Relaxed point defects in Al7Te8I5 (P1)

Each is one defect in a periodic cell, named by the atoms that it adds and removes. Nearby atoms may have rearranged, and its site needn't be the most stable one. Unless it was free, the lattice is the bulk crystal's, which may come from another functional.

Zr in place of one Al atom (Al20I15Te24Zr, charge +1), loosely relaxed in r2SCAN+rVV10:
60
Lattice="-5.6827 5.1249 8.1395 -6.5941 3.8873 -8.1483 -9.395 -12.851 8.174" pbc="T T T"
Al -8.476 3.267 -3.6
I -6.664 1.897 -2.561
Te -10.446 3.563 -1.866
Te -11.195 -3.645 -1.074
Te -5.678 -1.728 -0.712
I -15.941 -8.954 0.105
I -9.413 0.037 0.105
Al -9.409 4.893 0.189
I -13.224 1.761 0.632
I -3.777 1.696 0.659
Te -7.35 3.507 1.144
Te -13.89 -5.457 1.22
Al -4.719 -0.494 1.428
Al -14.156 -0.409 1.418
I -8.396 -3.709 1.84
I -11.249 5.307 1.82
Al -15.106 -7.673 2.069
Al -8.49 1.275 2.061
Te -2.747 -1.971 2.43
Te -12.183 -1.884 2.415
Te -13.284 -9.316 3.175
Te -6.672 -0.282 3.219
Te -16.097 -0.23 3.221
Al -4.018 -4.129 3.395
Al -13.509 -3.97 3.385
Al -6.874 4.847 3.393
Te -17.1 -7.176 3.726
Te -10.479 1.839 3.718
Te -7.643 -7.203 3.768
I -11.254 -5.231 4.33
I -14.153 3.542 4.321
I -4.739 3.503 4.324
Al -11.267 -0.539 4.546
Zr -12.092 -7.747 5.177
Te -5.747 -3.687 5.169
Al -5.759 1.209 5.211
Al -15.157 1.254 5.216
Te -8.593 5.329 5.163
Te -15.153 -3.617 5.257
I -18.841 -2.053 5.59
I -9.499 -1.964 5.585
Al -15.861 -6.027 5.789
Al -9.211 2.908 5.843
Al -6.33 -6.098 5.863
Te -13.249 -0.271 6.279
Te -10.228 -9.448 6.412
Te -14.048 -7.515 6.968
Te -7.466 1.492 7.06
Te -17.938 -5.624 7.449
Te -8.499 -5.609 7.442
I -12.243 -3.832 8.264
Al -12.227 1.076 8.339
Al -9.311 -7.909 8.412
I -16.059 -2.158 8.869
Te -10.193 -0.355 9.291
Al -16.935 -4.388 9.565
I -11.221 -7.568 9.978
Al -11.332 -2.566 10.217
Te -14.982 -5.857 10.597
Al -13.989 -4.511 12.682

Zr in place of one Al atom (Al20I15Te24Zr, charge -1), loosely relaxed in r2SCAN+rVV10:
60
Lattice="-5.6827 5.1249 8.1395 -6.5941 3.8873 -8.1483 -9.395 -12.851 8.174" pbc="T T T"
Al -8.445 3.309 -3.649
I -6.721 1.838 -2.578
Te -10.424 3.564 -1.904
Te -11.188 -3.56 -1.077
Te -5.66 -1.713 -0.738
I -9.41 0.078 0.103
Al -9.412 4.904 0.166
I -15.814 -8.845 0.354
I -3.753 1.708 0.629
I -13.229 1.829 0.626
Te -13.912 -5.341 1.006
Te -7.363 3.519 1.161
Al -4.714 -0.467 1.401
Al -14.008 -0.408 1.45
I -8.415 -3.638 1.817
I -11.305 5.189 1.77
Al -8.509 1.304 2.074
Al -14.803 -7.511 2.334
Te -2.749 -1.949 2.397
Te -12.244 -1.936 2.497
Te -13.312 -9.7 3.214
Te -6.662 -0.253 3.203
Te -16.073 -0.203 3.171
Al -4.03 -4.092 3.369
Al -6.811 4.872 3.392
Al -13.746 -5.166 3.625
Te -7.603 -7.15 3.743
Te -10.484 1.866 3.724
Te -17.08 -7.157 3.751
I -4.679 3.504 4.297
I -14.178 3.56 4.297
I -11.151 -5.17 4.413
Al -11.316 -0.553 4.445
Zr -12.598 -7.584 4.862
Te -15.185 -3.692 5.119
Te -5.739 -3.63 5.153
Al -5.724 1.229 5.195
Al -15.195 1.254 5.192
Te -8.486 5.335 5.214
I -18.904 -1.986 5.572
I -9.49 -1.834 5.606
Al -15.805 -6.068 5.829
Al -9.189 2.918 5.813
Al -6.357 -6.038 5.865
Te -10.389 -9.084 6.204
Te -13.264 -0.236 6.254
Te -7.421 1.543 7.045
Te -14.132 -7.604 7.098
Te -8.475 -5.468 7.441
Te -17.948 -5.631 7.459
I -12.288 -3.751 8.249
Al -9.352 -7.807 8.287
Al -12.26 1.099 8.309
I -16.176 -2.2 8.983
Te -10.204 -0.304 9.262
Al -16.992 -4.479 9.625
I -11.236 -7.515 9.918
Al -11.309 -2.538 10.209
Te -14.936 -5.842 10.594
Al -14.073 -4.42 12.705

Zr in place of one Al atom (Al20I15Te24Zr, charge -3, atomic moments summing to 1.1 μB), loosely relaxed in r2SCAN+rVV10:
60
Lattice="-5.6827 5.1249 8.1395 -6.5941 3.8873 -8.1483 -9.395 -12.851 8.174" pbc="T T T"
Al -8.56 3.356 -3.555
I -6.735 1.931 -2.582
Te -10.498 3.551 -1.757
Te -11.123 -3.56 -1.105
Te -5.666 -1.734 -0.693
I -9.36 0.078 0.139
I -15.968 -8.927 0.199
Al -9.411 5.051 0.194
I -3.862 1.728 0.614
I -13.204 1.791 0.658
Te -13.736 -5.29 0.931
Te -7.385 3.583 1.188
Al -13.974 -0.482 1.416
Al -4.728 -0.46 1.441
I -8.386 -3.692 1.839
I -11.285 5.28 1.849
Al -8.479 1.362 2.096
Zr -14.893 -7.508 2.424
Te -12.189 -1.964 2.499
Te -2.776 -1.934 2.453
Te -16.012 -0.238 3.173
Te -6.67 -0.228 3.248
Te -13.07 -9.588 3.301
Al -4.02 -4.105 3.367
Al -6.853 4.932 3.425
Al -13.82 -5.059 3.534
Te -7.586 -7.24 3.77
Te -17.408 -7.11 3.812
Te -10.465 1.867 3.756
I -14.137 3.569 4.284
I -11.229 -5.385 4.373
Al -11.279 -0.567 4.436
I -4.768 3.52 4.393
Al -13.014 -7.384 4.704
Te -15.116 -3.661 5.2
Te -5.721 -3.67 5.157
Al -15.14 1.243 5.168
Te -8.553 5.325 5.248
Al -5.738 1.222 5.279
Al -15.513 -6.227 5.456
I -18.837 -2.043 5.541
I -9.498 -1.913 5.597
Al -6.352 -6.086 5.852
Al -9.178 2.917 5.866
Te -10.423 -9.109 6.217
Te -13.222 -0.253 6.253
Te -13.981 -7.528 7.067
Te -7.486 1.457 7.094
Te -17.799 -5.631 7.426
Te -8.451 -5.518 7.418
Al -9.276 -7.942 8.216
I -12.204 -3.832 8.259
Al -12.235 1.064 8.326
I -16.011 -2.228 8.898
Te -10.205 -0.361 9.295
Al -16.918 -4.474 9.597
I -11.083 -7.543 9.943
Al -11.303 -2.613 10.244
Te -14.872 -5.876 10.632
Al -14.123 -4.504 12.824

Zr in place of one Al atom (Al20I15Te24Zr, charge -2, atomic moments summing to 0.6 μB), loosely relaxed in r2SCAN+rVV10:
60
Lattice="-5.6827 5.1249 8.1395 -6.5941 3.8873 -8.1483 -9.395 -12.851 8.174" pbc="T T T"
Al -8.485 3.32 -3.525
I -6.682 1.876 -2.544
Te -10.457 3.554 -1.767
Te -11.107 -3.528 -1.084
Te -5.636 -1.72 -0.678
I -15.998 -8.877 0.115
I -9.363 0.067 0.149
Al -9.401 4.975 0.233
I -3.779 1.735 0.654
I -13.174 1.791 0.662
Te -13.736 -5.262 0.91
Te -7.343 3.561 1.189
Al -13.979 -0.459 1.442
Al -4.692 -0.45 1.452
I -8.382 -3.678 1.849
I -11.266 5.303 1.869
Al -8.468 1.337 2.102
Zr -14.853 -7.544 2.248
Te -12.225 -1.975 2.526
Te -2.737 -1.922 2.471
Te -16.018 -0.216 3.195
Te -13.085 -9.541 3.333
Te -6.644 -0.237 3.25
Al -3.988 -4.1 3.388
Al -6.803 4.905 3.431
Al -13.891 -5.075 3.538
Te -7.583 -7.203 3.785
Te -10.45 1.859 3.758
Te -17.198 -7.145 3.858
I -14.115 3.573 4.299
I -11.26 -5.373 4.371
I -4.687 3.499 4.356
Al -11.272 -0.577 4.451
Al -13.052 -7.303 4.715
Te -15.164 -3.655 5.198
Te -5.701 -3.638 5.162
Al -15.124 1.257 5.188
Te -8.516 5.319 5.231
Al -5.711 1.223 5.266
I -18.846 -2 5.557
I -9.485 -1.921 5.599
Al -15.77 -6.071 5.872
Al -6.328 -6.053 5.862
Al -9.167 2.909 5.864
Te -10.425 -9.101 6.244
Te -13.208 -0.24 6.272
Te -14.023 -7.521 7.059
Te -7.444 1.477 7.092
Te -8.439 -5.494 7.429
Te -17.925 -5.582 7.516
Al -9.308 -7.885 8.221
I -12.198 -3.804 8.278
Al -12.22 1.079 8.345
I -16.014 -2.213 8.891
Te -10.177 -0.338 9.303
Al -16.883 -4.44 9.651
I -11.094 -7.535 9.968
Al -11.291 -2.577 10.259
Te -14.866 -5.856 10.64
Al -14.122 -4.451 12.834

Zr in place of one Al atom (Al20I15Te24Zr, atomic moments summing to 0.6 μB), loosely relaxed in r2SCAN+rVV10:
60
Lattice="-5.6827 5.1249 8.1395 -6.5941 3.8873 -8.1483 -9.395 -12.851 8.174" pbc="T T T"
Al -8.454 3.308 -3.617
I -6.699 1.865 -2.576
Te -10.433 3.574 -1.881
Te -11.194 -3.643 -1.069
Te -5.674 -1.733 -0.715
I -15.974 -8.93 0.071
I -9.415 0.036 0.112
Al -9.405 4.921 0.176
I -3.792 1.703 0.648
I -13.234 1.765 0.624
Te -7.366 3.506 1.149
Te -13.88 -5.478 1.232
Al -4.719 -0.484 1.423
Al -14.153 -0.418 1.402
I -8.387 -3.705 1.84
I -11.275 5.267 1.792
Al -15.059 -7.737 2.065
Al -8.5 1.288 2.068
Te -2.755 -1.962 2.435
Te -12.192 -1.875 2.418
Te -13.293 -9.357 3.196
Te -6.671 -0.271 3.217
Te -16.087 -0.231 3.211
Al -4.021 -4.121 3.4
Al -13.474 -4.005 3.396
Al -6.866 4.859 3.387
Te -17.065 -7.158 3.718
Te -10.493 1.84 3.721
Te -7.634 -7.238 3.776
I -11.176 -5.106 4.305
I -14.153 3.539 4.319
I -4.728 3.503 4.314
Al -11.276 -0.541 4.544
Zr -12.152 -7.623 5.185
Te -5.753 -3.691 5.173
Te -15.166 -3.643 5.224
Al -15.169 1.25 5.214
Al -5.747 1.219 5.209
Te -8.599 5.325 5.152
I -18.811 -2.07 5.577
I -9.477 -1.908 5.608
Al -15.809 -6.07 5.836
Al -9.205 2.912 5.833
Al -6.341 -6.11 5.86
Te -13.258 -0.273 6.28
Te -10.255 -9.377 6.354
Te -14.123 -7.585 7.07
Te -7.462 1.498 7.053
Te -8.49 -5.633 7.448
Te -17.936 -5.606 7.452
I -12.234 -3.82 8.259
Al -12.225 1.074 8.334
Al -9.31 -7.974 8.384
I -16.049 -2.188 8.898
Te -10.193 -0.351 9.299
Al -16.972 -4.402 9.616
I -11.205 -7.561 9.966
Al -11.335 -2.569 10.225
Te -14.974 -5.861 10.595
Al -14.015 -4.55 12.723

Zr in place of one Al atom (Al20I15Te24Zr, charge +1), loosely relaxed in HSE06:
60
Lattice="-5.6827 5.1249 8.1395 -6.5941 3.8873 -8.1483 -9.395 -12.851 8.174" pbc="T T T"
Al -8.489 3.282 -3.614
I -6.689 1.915 -2.573
Te -10.446 3.59 -1.884
Te -11.196 -3.651 -1.074
Te -5.657 -1.749 -0.715
I -15.938 -8.924 0.14
I -9.403 0.06 0.133
Al -9.391 4.889 0.173
I -13.239 1.726 0.637
I -3.781 1.67 0.681
Te -13.887 -5.453 1.227
Te -7.354 3.504 1.151
Al -4.728 -0.514 1.43
Al -14.168 -0.432 1.427
I -8.37 -3.704 1.821
I -11.228 5.3 1.794
Al -15.087 -7.66 2.094
Al -8.484 1.285 2.086
Te -2.773 -1.98 2.447
Te -12.203 -1.89 2.428
Te -13.271 -9.298 3.203
Te -6.668 -0.278 3.22
Te -16.095 -0.223 3.228
Al -4.035 -4.139 3.404
Al -13.522 -3.976 3.391
Al -6.89 4.837 3.394
Te -17.092 -7.173 3.724
Te -10.477 1.854 3.723
Te -7.627 -7.201 3.771
I -11.285 -5.256 4.333
I -14.168 3.535 4.314
I -4.752 3.496 4.309
Al -11.276 -0.521 4.53
Zr -12.1 -7.743 5.181
Te -5.761 -3.691 5.17
Al -5.77 1.216 5.205
Al -15.168 1.261 5.216
Te -8.601 5.324 5.158
Te -15.155 -3.625 5.259
I -18.862 -2.041 5.566
I -9.522 -1.947 5.57
Al -15.842 -6.036 5.775
Al -9.195 2.906 5.838
Al -6.311 -6.104 5.856
Te -13.246 -0.247 6.257
Te -10.242 -9.415 6.389
Te -14.029 -7.521 6.943
Te -7.463 1.492 7.057
Te -17.903 -5.638 7.446
Te -8.466 -5.625 7.439
I -12.235 -3.812 8.296
Al -12.212 1.068 8.324
Al -9.29 -7.914 8.395
I -16.068 -2.19 8.877
Te -10.189 -0.349 9.299
Al -16.946 -4.406 9.577
I -11.193 -7.583 9.956
Al -11.316 -2.551 10.236
Te -15.003 -5.862 10.618
Al -14.002 -4.494 12.672

Zr in place of one Al atom (Al20I15Te24Zr, atomic moments summing to 0.6 μB), loosely relaxed in HSE06:
60
Lattice="-5.6827 5.1249 8.1395 -6.5941 3.8873 -8.1483 -9.395 -12.851 8.174" pbc="T T T"
Al -8.467 3.315 -3.631
I -6.722 1.879 -2.588
Te -10.427 3.601 -1.895
Te -11.191 -3.649 -1.081
Te -5.65 -1.748 -0.718
I -15.977 -8.902 0.106
I -9.408 0.057 0.141
Al -9.385 4.919 0.162
I -13.246 1.736 0.63
I -3.799 1.67 0.664
Te -13.874 -5.478 1.239
Te -7.368 3.502 1.153
Al -4.731 -0.506 1.429
Al -14.166 -0.432 1.416
I -8.36 -3.698 1.813
I -11.257 5.261 1.762
Al -15.034 -7.731 2.088
Al -8.498 1.3 2.09
Te -2.775 -1.967 2.442
Te -12.215 -1.88 2.431
Te -13.281 -9.337 3.235
Te -6.673 -0.262 3.218
Te -16.092 -0.231 3.222
Al -4.037 -4.12 3.403
Al -13.481 -4.015 3.401
Al -6.885 4.853 3.385
Te -17.048 -7.167 3.717
Te -10.491 1.855 3.727
Te -7.615 -7.235 3.778
I -11.211 -5.14 4.307
I -14.181 3.536 4.316
I -4.75 3.499 4.302
Al -11.288 -0.52 4.527
Te -8.606 5.325 5.145
Zr -12.164 -7.618 5.201
Te -15.155 -3.657 5.233
Te -5.758 -3.703 5.177
Al -15.17 1.249 5.21
Al -5.753 1.224 5.203
I -18.826 -2.055 5.545
I -9.502 -1.877 5.606
Al -15.79 -6.083 5.827
Al -9.189 2.913 5.827
Al -6.331 -6.117 5.859
Te -10.273 -9.35 6.335
Te -13.25 -0.256 6.264
Te -14.105 -7.591 7.036
Te -7.456 1.501 7.048
Te -17.909 -5.618 7.443
Te -8.464 -5.649 7.458
I -12.229 -3.808 8.289
Al -12.205 1.069 8.318
Al -9.285 -7.985 8.36
I -16.055 -2.22 8.905
Te -10.19 -0.345 9.308
Al -16.996 -4.414 9.624
I -11.168 -7.569 9.936
Al -11.318 -2.559 10.239
Te -15.008 -5.852 10.625
Al -14.03 -4.526 12.722

Zr in place of one Al atom (Al20I15Te24Zr, charge -1), relaxed in HSE06:
60
Lattice="-5.6827 5.1249 8.1395 -6.5941 3.8873 -8.1483 -9.395 -12.851 8.174" pbc="T T T"
Al -8.454 3.324 -3.66
I -6.741 1.859 -2.59
Te -10.418 3.586 -1.916
Te -11.187 -3.566 -1.083
Te -5.636 -1.724 -0.731
I -9.388 0.101 0.123
Al -9.4 4.896 0.16
I -15.83 -8.834 0.384
I -3.77 1.686 0.644
I -13.258 1.82 0.621
Te -13.901 -5.366 1.034
Te -7.359 3.524 1.168
Al -4.724 -0.483 1.414
Al -14.007 -0.418 1.45
I -8.384 -3.639 1.786
I -11.286 5.184 1.755
Al -8.501 1.318 2.092
Al -14.813 -7.523 2.338
Te -2.768 -1.953 2.413
Te -12.275 -1.946 2.523
Te -13.314 -9.672 3.214
Te -16.06 -0.194 3.167
Te -6.665 -0.247 3.209
Al -4.043 -4.098 3.372
Al -6.835 4.875 3.394
Al -13.744 -5.183 3.641
Te -17.069 -7.15 3.749
Te -7.601 -7.146 3.75
Te -10.467 1.884 3.737
I -4.707 3.501 4.283
I -14.197 3.552 4.286
I -11.15 -5.192 4.422
Al -11.321 -0.531 4.423
Zr -12.592 -7.575 4.86
Te -15.183 -3.715 5.116
Te -5.748 -3.643 5.15
Al -5.729 1.232 5.191
Al -15.199 1.256 5.189
Te -8.504 5.337 5.207
I -18.924 -1.969 5.542
I -9.521 -1.819 5.599
Al -15.81 -6.078 5.834
Al -9.168 2.92 5.821
Al -6.346 -6.047 5.862
Te -10.396 -9.049 6.194
Te -13.251 -0.214 6.229
Te -7.412 1.534 7.044
Te -14.115 -7.601 7.066
Te -8.453 -5.492 7.443
Te -17.936 -5.647 7.464
Al -9.319 -7.826 8.275
I -12.27 -3.736 8.28
Al -12.237 1.092 8.288
I -16.178 -2.225 8.98
Te -10.204 -0.306 9.274
Al -17.002 -4.488 9.626
I -11.2 -7.523 9.889
Al -11.299 -2.528 10.235
Te -14.963 -5.838 10.611
Al -14.094 -4.401 12.701

Zr in place of one Al atom (Al20I15Te24Zr, charge -2, atomic moments summing to 0.6 μB), relaxed in HSE06:
60
Lattice="-5.6827 5.1249 8.1395 -6.5941 3.8873 -8.1483 -9.395 -12.851 8.174" pbc="T T T"
Al -8.415 3.358 -3.663
I -6.767 1.828 -2.57
Te -10.401 3.577 -1.929
Te -11.191 -3.57 -1.096
Te -5.613 -1.733 -0.723
I -9.383 0.098 0.139
Al -9.404 4.919 0.145
I -15.816 -8.731 0.369
I -3.787 1.691 0.635
I -13.26 1.829 0.614
Te -13.92 -5.287 1.044
Te -7.36 3.542 1.163
Al -4.708 -0.477 1.42
Al -14.012 -0.419 1.422
I -11.323 5.122 1.722
I -8.379 -3.646 1.779
Al -8.489 1.344 2.091
Al -14.694 -7.538 2.383
Te -2.752 -1.943 2.418
Te -12.269 -1.92 2.505
Te -13.4 -9.777 3.235
Te -16.054 -0.195 3.157
Te -6.66 -0.237 3.206
Al -4.031 -4.084 3.369
Al -6.826 4.885 3.395
Al -13.807 -5.24 3.673
Te -10.456 1.892 3.744
Te -7.609 -7.163 3.753
Te -17.027 -7.143 3.755
I -4.698 3.493 4.277
I -14.189 3.553 4.281
I -11.168 -5.096 4.382
Al -11.322 -0.52 4.408
Zr -12.507 -7.554 4.744
Te -15.218 -3.736 5.144
Te -5.738 -3.652 5.148
Al -5.705 1.229 5.193
Al -15.202 1.256 5.179
Te -8.489 5.312 5.227
I -18.908 -1.974 5.519
I -9.517 -1.791 5.597
Al -9.143 2.905 5.829
Al -15.762 -6.127 5.891
Al -6.367 -6.056 5.857
Te -10.41 -9.048 6.186
Te -13.249 -0.209 6.222
Te -14.055 -7.625 7.019
Te -7.4 1.499 7.041
Te -8.472 -5.478 7.422
Te -17.955 -5.637 7.464
Al -9.342 -7.836 8.253
I -12.28 -3.71 8.275
Al -12.23 1.089 8.284
I -16.265 -2.253 9.104
Te -10.205 -0.308 9.284
Al -17.105 -4.542 9.696
I -11.203 -7.473 9.886
Al -11.31 -2.533 10.245
Te -14.977 -5.836 10.605
Al -14.124 -4.425 12.726

Zr in place of one Al atom (Al20I15Te24Zr, charge -3), loosely relaxed in HSE06:
60
Lattice="-5.6827 5.1249 8.1395 -6.5941 3.8873 -8.1483 -9.395 -12.851 8.174" pbc="T T T"
Al -8.516 3.387 -3.552
I -6.812 1.913 -2.467
Te -10.483 3.568 -1.796
Te -11.148 -3.693 -1.059
Te -5.612 -1.777 -0.68
I -9.362 0 0.213
Al -9.462 5.053 0.196
I -15.951 -8.731 0.326
I -3.897 1.679 0.59
I -13.146 1.588 0.799
Te -14.008 -5.349 0.989
Te -7.434 3.559 1.176
I -10.747 -7.353 1.461
Al -13.953 -0.676 1.54
Al -4.714 -0.497 1.463
I -8.286 -3.74 1.822
I -11.356 5.1 1.841
Al -8.473 1.336 2.119
Al -14.954 -7.511 2.386
Te -2.774 -1.954 2.509
Te -12.09 -2.144 2.619
Te -16.008 -0.308 3.224
Te -13.476 -9.637 3.3
Te -6.657 -0.238 3.259
Al -4.022 -4.114 3.438
Al -6.877 4.889 3.4
Al -13.471 -4.465 3.534
Te -17.365 -7.151 3.692
Te -7.506 -7.247 3.775
Te -10.461 1.789 3.79
Zr -12.512 -7.043 4.231
I -4.767 3.511 4.328
I -14.168 3.507 4.351
Al -11.22 -0.634 4.558
I -10.541 -5.024 4.663
Al -15.151 -6.163 4.827
Te -15.462 -3.606 4.926
Te -5.713 -3.739 5.241
Al -15.152 1.18 5.22
Te -8.61 5.315 5.169
Al -5.716 1.235 5.261
I -18.973 -2.05 5.492
I -9.362 -1.723 5.815
Al -6.332 -6.163 5.909
Al -9.15 2.906 5.851
Te -10.561 -8.962 5.954
Te -13.204 -0.301 6.283
Te -13.819 -7.318 6.651
Te -7.388 1.579 7.119
Te -17.829 -5.683 7.423
Te -8.403 -5.606 7.518
Al -9.448 -7.999 8.117
I -12.25 -3.735 8.307
Al -12.142 1.021 8.32
Te -10.113 -0.355 9.354
I -11.321 -7.554 9.736
Al -17.291 -4.658 9.704
Al -11.219 -2.602 10.276
Te -15.048 -5.859 10.568
Al -14.188 -4.484 12.71
